Computed properties of Ag2SnWO6 (R3)

This crystal was built from Ag2HfTeO6 (R3; itself a constructed crystal) by replacing Te by W, then replacing Hf by Sn.

Method
The geometry is from HSE06 (VASP, 520 eV cutoff) under symmetry constraints. Values from r2SCAN (VASP) and the machine-learned potential CHGNet 0.3.0+D3(BJ) follow a separate relaxation.

Computing times, on virtual CPUs of a shared Intel Xeon server
Method | k-points | One run
HSE06 (VASP) | 3×3×3 | 8.1 min on 16 CPUs
r2SCAN (VASP) | 6×6×6 | 4.5 min on 2 CPUs
r2SCAN+rVV10 (VASP) | 6×6×6 | 11 min on 1 CPU
M06-HF (VASP) | 3×3×3 | 11 min on 12 CPUs
CHGNet 0.3.0+D3(BJ) | n/a | under 1 s on 1 CPU
One run is the wall time to compute the 10-atom cell from scratch, at fixed geometry with those k-points, plus any analysis of its bands, orbitals and charges, which differs between methods. Semilocal runs correct the energies, forces and stresses of HSE06 (VASP) for a coarse k-mesh, and a single run's time leaves them out.

A machine-learned potential finds that this structure, once disturbed, distorts and gains at least 16 meV per atom. Spin-orbit coupling is left out of the properties listed below, though the crystal holds W. The HSE06 k-mesh is coarse, which can put its gap about 0.05 eV off.

Structure
{"space_group": "R3 (No. 146, hexagonal axes)", "abc_angstrom": [5.397, 5.397, 16.558], "angles": [90, 90, 120], "sites": [["O", "9b", 0.6228, 0.0292, 0.2003], ["O", "9b", 0.3991, 0.0083, 0.0672], ["Ag", "3a", 0, 0, 0.994], ["Ag", "3a", 0, 0, 0.2662], ["W", "3a", 0, 0, 0.7909], ["Sn", "3a", 0, 0, 0.4768]]}

Properties
Band gap (eV): HSE06 gives 2.79, r2SCAN gives 1.50
Formation energy (eV/atom): HSE06 gives −1.337, r2SCAN gives −1.476
Volume per atom (Å³): HSE06 gives 13.92, r2SCAN gives 13.66, CHGNet 0.3.0+D3(BJ) gives 13.73
Harmonic-mean electron mass (m_e): r2SCAN gives 0.577

In HSE06 the gap is indirect. M06-HF typically makes a semiconductor's gap 4.5 eV too wide. The hybrid M06-HF in the program VASP disagrees on the band gap, giving 9.89 eV. TASK in the program GPAW has no result, as it didn't converge within the allowed steps.

Stability
At 0 K, CHGNet 0.3.0+D3(BJ) finds almost no stiffness against one strain.